Relaxed structures from a DFT study of S substituting for Ti at the (113) twin boundary in C54 TiSi2

They can include metastable forms and reference structures, such as a clean host or a free molecule. Learned potentials proposed many of the starting structures, and made any amorphous part.

A slab (SSi96Ti47), relaxed in r2SCAN with the first 20 atoms held:
144
Lattice="9.5151 0 0 3.6002 7.5218 0 0 0 40.75" pbc="T T F"
Si 5.832 3.123 18.405
Si 10.589 3.123 18.405
Si 4.633 6.003 18.535
Si 9.391 6.003 18.535
Ti 3.577 1.875 18.972
Ti 8.335 1.875 18.972
Si 1.158 0.936 19.682
Si 5.915 0.936 19.682
Ti 2.395 4.929 19.682
Ti 7.152 4.929 19.682
Si 4.847 6.037 20.796
Si 9.605 6.037 20.796
Si 2.337 2.722 20.983
Si 7.095 2.722 20.983
Si 7.171 7.128 21.169
Si 11.928 7.128 21.169
Ti 4.743 3.61 21.492
Ti 9.501 3.61 21.492
Ti 1.103 0.764 22.145
Ti 5.861 0.764 22.145
S 2.885 5.261 5.912
Si 10.36 5.013 6.331
Si 8.82 1.411 6.505
Si 4.077 1.355 6.571
Si 1.659 0.723 6.973
Si 9.466 7.279 6.964
Ti 8.393 3.802 7.271
Si 5.921 4.426 7.471
Si 6.247 2.172 7.736
Ti 11.921 6.726 7.767
Ti 7.104 6.683 7.914
Si 10.63 2.802 7.992
Si 9.69 5.547 8.689
Si 4.551 5.657 8.821
Si 8.369 1.602 8.879
Si 3.572 1.5 8.956
Si 2.452 4.427 9.377
Si 7.289 4.538 9.494
Ti 5.981 0.432 9.601
Ti 1.233 0.478 9.624
Ti 4.874 3.353 10.12
Ti 9.576 3.359 10.255
Si 7.207 6.819 10.424
Si 11.977 6.812 10.417
Si 2.421 2.239 11.028
Si 7.209 2.202 11.021
Si 4.78 5.706 11.221
Si 9.536 5.73 11.195
Si 4.76 1.118 11.747
Si 9.503 1.099 11.77
Ti 2.406 4.586 11.962
Ti 7.168 4.571 11.98
Ti 6.008 7.491 12.557
Ti 10.755 7.494 12.56
Si 4.803 3.425 12.731
Si 9.578 3.423 12.787
Si 3.629 6.34 13.347
Si 8.402 6.336 13.353
Si 2.363 2.327 13.538
Si 7.115 2.326 13.54
Si 5.942 5.223 14.098
Si 10.701 5.228 14.095
Ti 4.764 1.173 14.299
Ti 9.524 1.169 14.316
Ti 3.594 4.083 14.907
Ti 8.346 4.084 14.92
Si 2.417 0.015 15.099
Si 7.175 0.014 15.103
Si 5.99 2.912 15.721
Si 10.749 2.918 15.72
Si 3.558 6.449 15.865
Si 8.319 6.45 15.865
Si 3.54 1.814 16.436
Si 8.294 1.816 16.44
Ti 5.987 5.263 16.629
Ti 10.745 5.263 16.632
Ti 1.188 0.715 17.245
Ti 5.946 0.714 17.246
Si 3.605 4.075 17.483
Si 8.362 4.074 17.487
Si 7.142 7.068 18.029
Si 11.9 7.066 18.032
Si 2.359 4.874 22.313
Si 7.116 4.873 22.314
Si 3.53 1.902 22.947
Si 8.288 1.902 22.946
Si 4.797 5.928 23.192
Si 9.555 5.928 23.192
Si 5.938 3.076 23.69
Si 10.695 3.076 23.69
Ti 7.149 7.059 23.849
Ti 11.906 7.059 23.85
Ti 3.537 4.167 24.487
Ti 8.294 4.167 24.487
Si 1.135 0.722 24.681
Si 5.892 0.722 24.681
Si 5.935 5.321 25.294
Si 10.693 5.321 25.294
Si 3.59 1.814 25.456
Si 8.347 1.814 25.456
Si 3.602 6.433 26.025
Si 8.359 6.433 26.025
Ti 5.945 2.955 26.238
Ti 10.702 2.955 26.238
Ti 2.353 0.064 26.826
Ti 7.111 0.064 26.827
Si 3.537 4.113 27.023
Si 8.295 4.113 27.023
Si 4.709 1.211 27.62
Si 9.466 1.211 27.62
Si 5.956 5.232 27.771
Si 10.714 5.232 27.771
Si 2.409 2.305 28.387
Si 7.166 2.305 28.387
Ti 3.584 6.38 28.567
Ti 8.341 6.38 28.566
Ti 4.761 3.462 29.155
Ti 9.518 3.462 29.155
Si 5.946 7.505 29.391
Si 10.704 7.505 29.391
Si 2.343 4.603 29.873
Si 7.101 4.603 29.873
Si 4.792 1.081 30.144
Si 9.55 1.081 30.144
Si 4.756 5.742 30.722
Si 9.514 5.742 30.722
Ti 2.425 2.243 30.958
Ti 7.183 2.243 30.959
Ti 7.084 6.909 31.614
Ti 11.842 6.908 31.614
Si 4.835 3.434 31.695
Si 9.592 3.434 31.695
Si 2.54 4.46 32.239
Si 7.297 4.46 32.239
Si 1.028 0.502 32.33
Si 5.785 0.502 32.33
Si 3.874 1.882 33.248
Si 8.632 1.882 33.248
Ti 4.719 5.644 33.244
Ti 9.476 5.644 33.244
Ti 1.47 2.779 33.713
Ti 6.228 2.779 33.713
Si 7.047 5.504 34.253
Si 11.804 5.504 34.253
